Relaxed structures: Pnma SrHfO3(001) on Fd-3m CoCr2O4(110)

1 cell of SrHfO3(001) on 1 of CoCr2O4(110), with [100] along [1-10]; the film is strained by +1.9% and +1.6% in the plane and −1.3% along its normal. The learned potential PET-MAD placed the film on the substrate, for up to three pairs of terminations. DFT then relaxed up to 6 Å on each side of the interface, with the rest of the substrate held and the rest of the film rigid, and the same atoms of each slab alone.

The interface (14 Co, 28 Cr, 14 Hf, 98 O and 14 Sr atoms), relaxed in r2SCAN+rVV10:
168
Lattice="5.8707 0 0 0 8.3025 0 0 0 53.76" pbc="T T F"
O 2.947 0.71 6.717
O 2.936 5.435 7.102
Cr 2.939 7.324 7.143
Co 2.937 2.014 8.119
O 1.422 3.236 8.431
O 4.452 3.236 8.432
Cr 1.599 5.065 8.506
Cr 4.272 5.063 8.509
O 1.546 7.075 8.473
O 4.326 7.072 8.478
Co 0 8.095 8.729
O 0.002 5.113 9.618
Cr 0.003 3.056 9.695
O 2.934 5.313 9.879
O 2.935 0.911 9.996
O 0 1.134 10.011
Cr 2.935 7.27 9.962
O 1.306 3.016 11.333
O 4.564 3.016 11.334
Co 0 6.178 11.327
Cr 1.482 1.072 11.352
Cr 4.389 1.073 11.352
Co 2.935 4.059 11.402
O 1.574 7.364 11.367
O 4.295 7.364 11.367
O 2.935 0.947 12.687
O 0 1.129 12.687
Cr 0 3.113 12.815
Cr 2.935 7.265 12.815
O 0 5.098 12.943
O 2.935 5.28 12.943
Co 0 0 14.283
Co 2.935 2.076 14.283
O 1.339 3.204 14.283
O 4.532 3.204 14.283
Cr 1.468 5.189 14.283
Cr 4.403 5.189 14.283
O 1.596 7.174 14.283
O 4.275 7.174 14.283
O 0 5.098 15.622
O 2.935 5.28 15.622
Cr 0 3.113 15.75
Cr 2.935 7.265 15.75
O 2.935 0.947 15.879
O 0 1.129 15.879
Cr 1.468 1.038 17.218
Cr 4.403 1.038 17.218
O 1.339 3.023 17.218
O 4.532 3.023 17.218
Co 2.935 4.151 17.218
Co 0 6.227 17.218
O 1.596 7.356 17.218
O 4.275 7.356 17.218
O 2.935 0.947 18.557
O 0 1.129 18.557
Cr 0 3.113 18.686
Cr 2.935 7.265 18.686
O 0 5.098 18.814
O 2.935 5.28 18.814
Co 0 0 20.153
Co 2.935 2.076 20.153
O 1.339 3.204 20.153
O 4.532 3.204 20.153
Cr 1.468 5.189 20.153
Cr 4.403 5.189 20.153
O 1.596 7.174 20.153
O 4.275 7.174 20.153
O 0 5.098 21.493
O 2.935 5.28 21.493
Cr 0 3.113 21.621
Cr 2.935 7.265 21.621
O 2.935 0.947 21.75
O 0 1.129 21.75
Cr 1.462 1.045 23.082
Cr 4.405 1.045 23.077
O 1.321 3.02 23.095
O 4.535 3.017 23.09
Co 2.934 4.134 23.098
Co 0.003 6.216 23.09
O 1.599 7.351 23.07
O 4.285 7.356 23.069
O 2.937 0.922 24.38
O 5.867 1.133 24.433
Cr 2.944 7.252 24.492
Cr 5.855 3.11 24.621
O 5.864 5.107 24.718
O 2.975 5.289 24.702
Co 2.895 2.156 25.889
O 1.377 3.255 25.943
O 1.553 7.178 25.904
O 4.476 3.275 26.02
Cr 1.464 5.146 25.991
O 4.286 7.214 26.006
Co 5.853 0.108 26.08
Cr 4.448 5.208 26.052
Cr 2.803 7.419 27.256
O 2.947 5.354 27.365
O 3.022 0.991 27.459
O 0.113 5.221 27.569
O 0.099 0.861 27.869
Sr 4.807 2.94 28.431
O 1.82 7.267 28.917
Hf 1.714 5.134 29.042
Hf 1.723 1.103 29.067
O 1.582 3.121 29.306
Sr 5.029 7.269 29.257
O 3.438 0.845 30.239
O 3.377 5.33 30.224
O 0.452 5.507 30.598
O 0.518 0.728 30.703
O 4.844 3.104 31.515
Hf 4.68 1.069 31.848
Hf 4.665 5.125 31.837
Sr 1.961 7.257 31.805
Sr 1.568 3.091 31.928
O 4.562 7.244 32.141
O 3.03 1.328 33.094
O 3.025 4.878 33.084
O 0.091 1.324 33.467
O 0.092 4.885 33.467
O 1.664 7.256 34.334
Hf 1.747 1.028 34.7
Sr 4.519 3.104 34.653
Hf 1.747 5.181 34.7
Sr 4.846 7.256 34.748
O 1.83 3.104 35.065
O 3.402 0.733 35.933
O 3.402 5.476 35.933
O 0.467 0.733 36.311
O 0.467 5.476 36.311
O 4.767 3.105 37.179
Hf 4.682 1.028 37.545
Hf 4.682 5.18 37.544
Sr 1.909 7.256 37.497
Sr 1.583 3.104 37.592
O 4.597 7.256 37.91
O 3.027 1.325 38.777
O 3.027 4.884 38.778
O 0.091 1.324 39.156
O 0.092 4.885 39.155
O 1.664 7.256 40.023
Sr 4.519 3.104 40.341
Hf 1.747 1.028 40.388
Hf 1.747 5.181 40.389
Sr 4.846 7.256 40.436
O 1.83 3.104 40.754
O 3.402 0.733 41.622
O 3.402 5.476 41.622
O 0.467 0.733 42
O 0.467 5.476 41.999
O 4.794 3.106 42.916
Sr 1.548 3.105 43.247
Sr 1.928 7.257 43.173
Hf 4.714 1.018 43.264
Hf 4.714 5.192 43.264
O 4.536 7.257 43.598
O 2.869 1.244 44.282
O 2.869 4.965 44.282
O 0.01 1.194 44.931
O 0.012 5.018 44.931
Hf 1.976 1.066 46.005
Hf 1.977 5.146 46.005
O 1.58 7.258 45.994
Sr 4.819 7.26 46.138
O 1.57 3.107 46.335
Sr 4.78 3.109 46.275
O 3.639 0.984 46.973
O 3.64 5.229 46.974

The strained slab of Pnma SrHfO3(001) alone (14 Hf, 42 O and 14 Sr atoms), relaxed in r2SCAN+rVV10:
70
Lattice="5.8707 0 0 0 8.3025 0 0 0 32" pbc="T T F"
O 0.18 1.066 6.566
O 0.18 5.127 6.566
O 2.233 7.247 7.224
Sr 4.885 7.247 7.256
Sr 4.853 3.096 7.408
Hf 1.829 0.985 7.551
O 2.2 3.096 7.579
Hf 1.829 5.208 7.551
O 3.789 0.865 8.603
O 3.79 5.327 8.603
O 0.929 0.802 9.265
O 0.929 5.39 9.265
O 5.129 3.096 9.942
Hf 4.954 1.032 10.283
Hf 4.954 5.16 10.283
Sr 2.258 7.247 10.308
Sr 1.869 3.096 10.373
O 4.874 7.247 10.617
O 3.328 1.302 11.534
O 3.329 4.89 11.535
O 0.379 1.315 11.926
O 0.379 4.876 11.925
O 1.951 7.247 12.793
Sr 4.807 3.095 13.112
Hf 2.034 1.019 13.159
Hf 2.035 5.171 13.159
Sr 5.133 7.247 13.206
O 2.118 3.095 13.524
O 3.69 0.724 14.392
O 3.69 5.467 14.392
O 0.754 0.724 14.77
O 0.754 5.467 14.77
O 5.055 3.095 15.638
Hf 4.97 1.019 16.003
Hf 4.97 5.171 16.003
Sr 2.197 7.247 15.956
Sr 1.871 3.095 16.05
O 4.885 7.247 16.369
O 3.314 1.316 17.236
O 3.314 4.875 17.237
O 0.379 1.315 17.614
O 0.379 4.876 17.614
O 1.951 7.247 18.482
Hf 2.034 1.019 18.847
Sr 4.807 3.095 18.8
Hf 2.035 5.171 18.848
Sr 5.133 7.247 18.895
O 2.118 3.095 19.213
O 3.69 0.724 20.081
O 3.69 5.467 20.081
O 0.754 0.724 20.459
O 0.754 5.467 20.458
O 5.081 3.097 21.375
Sr 2.215 7.248 21.632
Hf 5.001 1.009 21.723
Sr 1.836 3.096 21.706
Hf 5.002 5.183 21.723
O 4.823 7.248 22.056
O 3.157 1.234 22.741
O 3.156 4.955 22.741
O 0.298 1.185 23.39
O 0.299 5.009 23.389
Hf 2.264 1.057 24.464
Hf 2.265 5.137 24.464
O 1.867 7.249 24.453
Sr 5.107 7.251 24.596
Sr 5.067 3.1 24.734
O 1.858 3.098 24.794
O 3.927 0.975 25.432
O 3.928 5.22 25.433

The interface (14 Co, 28 Cr, 14 Hf, 98 O and 14 Sr atoms), relaxed in r2SCAN+rVV10:
168
Lattice="5.8707 0 0 0 8.3025 0 0 0 53.76" pbc="T T F"
O 2.947 0.71 6.628
O 2.936 5.435 7.013
Cr 2.939 7.324 7.054
Co 2.937 2.014 8.03
O 1.422 3.236 8.342
O 4.452 3.236 8.344
Cr 1.599 5.065 8.417
Cr 4.272 5.063 8.421
O 1.546 7.075 8.384
O 4.326 7.072 8.389
Co 0 8.095 8.64
O 0.002 5.113 9.529
Cr 0.003 3.056 9.607
O 2.934 5.313 9.79
O 2.935 0.911 9.907
O 0 1.134 9.922
Cr 2.935 7.27 9.873
O 1.306 3.016 11.244
O 4.564 3.016 11.245
Co 0 6.178 11.238
Cr 1.482 1.072 11.264
Cr 4.389 1.073 11.263
Co 2.935 4.059 11.313
O 1.574 7.364 11.278
O 4.295 7.364 11.279
O 2.935 0.947 12.598
O 0 1.129 12.598
Cr 0 3.113 12.726
Cr 2.935 7.265 12.726
O 0 5.098 12.855
O 2.935 5.28 12.855
Co 0 0 14.194
Co 2.935 2.076 14.194
O 1.339 3.204 14.194
O 4.532 3.204 14.194
Cr 1.468 5.189 14.194
Cr 4.403 5.189 14.194
O 1.596 7.174 14.194
O 4.275 7.174 14.194
O 0 5.098 15.533
O 2.935 5.28 15.533
Cr 0 3.113 15.662
Cr 2.935 7.265 15.662
O 2.935 0.947 15.79
O 0 1.129 15.79
Cr 1.468 1.038 17.129
Cr 4.403 1.038 17.129
O 1.339 3.023 17.129
O 4.532 3.023 17.129
Co 2.935 4.151 17.129
Co 0 6.227 17.129
O 1.596 7.356 17.129
O 4.275 7.356 17.129
O 2.935 0.947 18.469
O 0 1.129 18.469
Cr 0 3.113 18.597
Cr 2.935 7.265 18.597
O 0 5.098 18.725
O 2.935 5.28 18.725
Co 0 0 20.065
Co 2.935 2.076 20.065
O 1.339 3.204 20.065
O 4.532 3.204 20.065
Cr 1.468 5.189 20.065
Cr 4.403 5.189 20.065
O 1.596 7.174 20.065
O 4.275 7.174 20.065
O 0 5.098 21.404
O 2.935 5.28 21.404
Cr 0 3.113 21.532
Cr 2.935 7.265 21.532
O 2.935 0.947 21.661
O 0 1.129 21.661
Cr 1.468 1.043 22.994
Cr 4.411 1.046 22.991
O 1.332 3.018 23.002
O 4.547 3.018 23.009
Co 2.944 4.133 23.009
Co 0.013 6.215 23.002
O 1.61 7.349 22.988
O 4.296 7.356 22.971
O 2.945 0.922 24.295
O 0.007 1.131 24.349
Cr 2.969 7.25 24.402
Cr 0.01 3.11 24.534
O 0.037 5.105 24.63
O 3.012 5.285 24.617
Co 2.928 2.154 25.811
O 1.602 7.176 25.83
O 1.403 3.248 25.864
O 4.508 3.278 25.934
Cr 1.506 5.143 25.913
O 4.337 7.213 25.893
Co 0.033 0.106 25.999
Cr 4.495 5.21 25.961
Cr 2.877 7.415 27.166
O 3.004 5.358 27.272
O 3.128 0.984 27.376
O 0.182 5.227 27.504
O 0.218 0.837 27.795
Sr 4.938 2.93 28.318
O 1.96 7.263 28.863
Hf 1.845 1.097 28.998
Hf 1.829 5.129 28.978
O 1.688 3.116 29.224
Sr 5.135 7.263 29.187
O 3.564 0.864 30.169
O 3.498 5.301 30.15
O 0.578 5.513 30.533
O 0.647 0.718 30.634
O 4.988 3.1 31.46
Sr 2.09 7.254 31.74
Hf 4.814 1.068 31.779
Hf 4.797 5.117 31.769
Sr 1.709 3.084 31.858
O 4.685 7.24 32.066
O 3.166 1.325 33.029
O 3.159 4.873 33.016
O 0.226 1.32 33.398
O 0.225 4.881 33.399
O 1.798 7.251 34.266
Hf 1.882 1.024 34.632
Sr 4.654 3.1 34.585
Hf 1.881 5.177 34.632
Sr 4.98 7.252 34.679
O 1.964 3.1 34.997
O 3.537 0.729 35.865
O 3.537 5.472 35.865
O 0.601 0.729 36.243
O 0.601 5.472 36.243
O 4.901 3.1 37.111
Sr 2.044 7.252 37.429
Hf 4.817 1.024 37.476
Sr 1.718 3.1 37.523
Hf 4.816 5.176 37.476
O 4.732 7.251 37.842
O 3.161 1.321 38.71
O 3.161 4.88 38.709
O 0.226 1.32 39.087
O 0.225 4.881 39.087
O 1.798 7.251 39.955
Hf 1.882 1.024 40.321
Sr 4.654 3.1 40.273
Hf 1.881 5.177 40.32
Sr 4.98 7.252 40.368
O 1.964 3.1 40.686
O 3.537 0.729 41.554
O 3.537 5.472 41.553
O 0.601 0.729 41.931
O 0.601 5.472 41.932
O 4.8 3.088 42.823
Hf 4.856 1.018 43.189
Sr 1.805 3.122 43.189
Hf 4.795 5.179 43.176
Sr 2.01 7.245 43.163
O 4.772 7.247 43.517
O 3.015 1.18 44.229
O 0.488 4.796 44.471
O 3.401 5.019 44.692
O 0.136 1.252 44.897
Hf 2.102 1.048 45.949
O 1.768 7.241 45.863
Hf 1.57 5.117 46.035
Sr 4.732 3.129 46.129
Sr 4.858 7.27 46.066
O 1.969 3.101 46.279
O 3.748 0.926 46.946
O 5.811 5.211 47.076

The strained slab of Pnma SrHfO3(001) alone (14 Hf, 42 O and 14 Sr atoms), relaxed in r2SCAN+rVV10:
70
Lattice="5.8707 0 0 0 8.3025 0 0 0 33.6" pbc="T T F"
O 3.957 5.155 7.232
O 0.207 1.11 7.288
O 1.958 7.24 8.038
Sr 5.076 7.226 8.114
Sr 4.96 3.091 8.199
Hf 1.839 1.005 8.297
Hf 2.324 5.217 8.254
O 2.143 3.099 8.384
O 3.804 0.801 9.335
O 0.429 5.28 9.483
O 3.319 5.434 9.887
O 0.919 0.89 10.01
O 5.003 3.087 10.748
Hf 4.959 1.032 11.055
Sr 1.961 3.122 11.093
Hf 4.993 5.159 11.084
Sr 2.15 7.291 11.067
O 4.998 7.245 11.381
O 3.31 1.248 12.268
O 3.402 4.833 12.426
O 0.396 1.315 12.689
O 0.395 4.875 12.689
O 1.968 7.246 13.557
Hf 2.051 1.019 13.923
Sr 4.824 3.095 13.875
Hf 2.051 5.171 13.922
Sr 5.15 7.247 13.97
O 2.134 3.095 14.288
O 3.707 0.724 15.156
O 3.706 5.466 15.155
O 0.771 0.724 15.533
O 0.771 5.466 15.534
O 5.071 3.095 16.402
Sr 2.214 7.246 16.719
Hf 4.986 1.019 16.767
Sr 1.887 3.095 16.814
Hf 4.986 5.171 16.767
O 4.902 7.246 17.132
O 3.331 1.316 18
O 3.331 4.874 17.999
O 0.396 1.315 18.378
O 0.395 4.875 18.378
O 1.968 7.246 19.245
Hf 2.051 1.019 19.611
Sr 4.824 3.095 19.564
Hf 2.051 5.171 19.611
Sr 5.15 7.247 19.658
O 2.134 3.095 19.976
O 3.707 0.724 20.844
O 3.706 5.466 20.844
O 0.771 0.724 21.222
O 0.771 5.466 21.222
O 4.97 3.082 22.114
Hf 5.026 1.012 22.479
Sr 1.975 3.117 22.48
Hf 4.964 5.174 22.466
Sr 2.18 7.239 22.453
O 4.942 7.242 22.808
O 3.185 1.174 23.52
O 0.658 4.791 23.762
O 3.571 5.013 23.983
O 0.305 1.246 24.188
Hf 2.272 1.043 25.24
O 1.938 7.235 25.153
Hf 1.74 5.112 25.325
Sr 4.902 3.123 25.419
Sr 5.028 7.265 25.356
O 2.139 3.095 25.57
O 3.918 0.92 26.237
O 0.11 5.206 26.366
